Relaxed crystal structures

RuTe2 (Pnnm), no spin, relaxed in r2SCAN:
{"group": "Pnnm", "cell": {"a": 5.333, "b": 6.441, "c": 4.04}, "sites": [["Ru", "2a", 0, 0, 0], ["Te", "4g", 0.2197, 0.3671, 0]]}

WS2 (P63/mmc), no spin, relaxed in r2SCAN:
{"group": "P6_3/mmc", "cell": {"a": 3.182, "c": 13.069}, "sites": [["W", "2c", "1/3", "2/3", 0.25], ["S", "4f", "1/3", "2/3", 0.6307]]}
